Relaxed crystal structures

CuInO2 (R-3m), relaxed in PBE:
{"group": "R-3m", "cell": {"a": 3.36, "c": 17.468}, "sites": [["Cu", "3a", 0, 0, 0], ["In", "3b", 0, 0, 0.5], ["O", "6c", 0, 0, 0.1057]]}

LaCuO3 (R-3c), relaxed in PBE:
{"group": "R-3c", "cell": {"a": 5.567, "c": 13.213}, "sites": [["La", "6a", 0, 0, 0.25], ["Cu", "6b", 0, 0, 0], ["O", "18e", 0.56, 0, 0.25]]}

NdCu2O4 (C2/c), relaxed in PBE:
{"group": "I2/a", "cell": {"a": 5.879, "b": 9.76, "c": 5.835, "beta": 90.89}, "sites": [["Nd", "4e", 0.25, 0.6252, 0], ["Cu", "4a", 0, 0, 0], ["Cu", "4d", 0.25, 0.25, 0.25], ["O", "8f", 0.0998, 0.0738, 0.2816], ["O", "8f", 0.9696, 0.1744, 0.8584]]}

AgCuO2 (C2/m), relaxed in PBE:
{"group": "C2/m", "cell": {"a": 6.752, "b": 2.818, "c": 6.045, "beta": 111.74}, "sites": [["Cu", "2a", 0, 0, 0], ["Ag", "2d", 0, 0.5, 0.5], ["O", "4i", 0.6101, 0, 0.2139]]}

SrLaCuO4 (I4mm), relaxed in PBE:
{"group": "I4mm", "cell": {"a": 3.881, "c": 12.499}, "sites": [["Cu", "2a", 0, 0, 0], ["La", "2a", 0, 0, 0.3583], ["Sr", "2a", 0, 0, 0.6373], ["O", "4b", 0, 0.5, 0.9924], ["O", "2a", 0, 0, 0.1704], ["O", "2a", 0, 0, 0.8336]]}

AgCuO2 (Pmmm), relaxed in PBE:
{"group": "Pmmm", "cell": {"a": 2.876, "b": 3.413, "c": 5.402}, "sites": [["Cu", "1a", 0, 0, 0], ["Ag", "1h", 0.5, 0.5, 0.5], ["O", "2s", 0.5, 0, 0.2306]]}

CuPdO2 (Pmmm), relaxed in PBE:
{"group": "Pmmm", "cell": {"a": 2.984, "b": 3.063, "c": 5.286}, "sites": [["Cu", "1a", 0, 0, 0], ["Pd", "1h", 0.5, 0.5, 0.5], ["O", "2s", 0.5, 0, 0.2414]]}

NdCuPdO4 (C2/c), relaxed in PBE:
{"group": "I2/a", "cell": {"a": 5.998, "b": 9.966, "c": 5.81, "beta": 88.86}, "sites": [["Nd", "4e", 0.25, 0.6253, 0], ["Cu", "4a", 0, 0, 0], ["Pd", "4d", 0.25, 0.25, 0.25], ["O", "8f", 0.0963, 0.0701, 0.2817], ["O", "8f", 0.9542, 0.1712, 0.8568]]}

CuPtO2 (Pmna), relaxed in PBE:
{"group": "Pmna", "cell": {"a": 5.268, "b": 4.302, "c": 4.312}, "sites": [["Cu", "2a", 0, 0, 0], ["Pt", "2c", 0.5, 0.5, 0], ["O", "4g", 0.25, 0.2406, 0.25]]}
